Relaxed surfaces of CsRuIr2As3 (F222)

Miller indices refer to the conventional cell with roughly a = 5.7 Å, b = 17.0 Å, c = 15.2 Å. A slab's termination, or an adsorbate's site, needn't be the most stable one. Unless it was free, the lattice is the bulk crystal's, which may come from another functional.

A (001) slab (12 As, 4 Cs, 8 Ir and 4 Ru atoms), relaxed in r2SCAN:
28
Lattice="5.6677 0 0 -2.8338 8.5127 0 0 0 31.6271" pbc="T T F"
Cs -1.436 7.088 8.558
As 1.439 1.46 10.632
As 4.254 4.217 10.619
As 1.396 7.075 10.648
Ir 0.004 0.001 12.011
Ir 2.83 0.002 12.012
Ir 0.003 2.823 12.013
Ru 2.837 2.844 12.011
Ru -0.004 5.652 11.99
Ir 2.84 5.672 11.983
As 4.233 1.444 13.38
As 1.42 4.258 13.362
As -1.398 7.053 13.363
Cs 1.417 1.609 15.818
Cs 1.417 6.903 15.809
As -1.435 7.068 18.247
As 4.269 1.46 18.264
As 1.42 4.255 18.265
Ir 2.84 2.841 19.644
Ru -0.004 2.861 19.637
Ir 0.003 5.689 19.614
Ru 2.837 5.668 19.616
Ir 0.004 8.511 19.616
Ir 2.83 8.511 19.615
As 1.396 1.438 20.979
As -1.414 4.296 21.008
As 1.439 7.052 20.995
Cs 4.232 1.424 23.069

A (001) slab (12 As, 4 Cs, 8 Ir and 4 Ru atoms), relaxed in r2SCAN with the first 11 atoms held:
28
Lattice="5.6677 0 0 -2.8338 8.5127 0 0 0 29.1835" pbc="T T F"
Cs 4.251 1.607 13.37
Cs -1.417 6.905 13.37
As 1.436 1.446 15.814
As -1.417 4.256 15.818
As 1.397 7.067 15.814
Ir 0 0 17.182
Ir 2.834 0 17.182
Ir 0 2.829 17.182
Ru 2.834 2.848 17.182
Ru 0 5.664 17.182
Ir 2.834 5.684 17.182
As 4.267 1.426 8.213
As 1.417 4.256 8.204
As -1.433 7.087 8.213
Ir 0 0 9.609
Ir 2.834 0 9.608
Ru -0.001 2.848 9.571
Ir 2.833 2.827 9.584
Ir 0.001 5.686 9.584
Ru 2.835 5.664 9.571
As -1.417 4.256 10.95
As 1.395 1.457 10.967
As 1.439 7.056 10.967
As 4.23 1.446 18.545
As 1.417 4.256 18.535
As -1.396 7.066 18.545
Cs 1.402 1.61 20.623
Cs 1.432 6.903 20.623
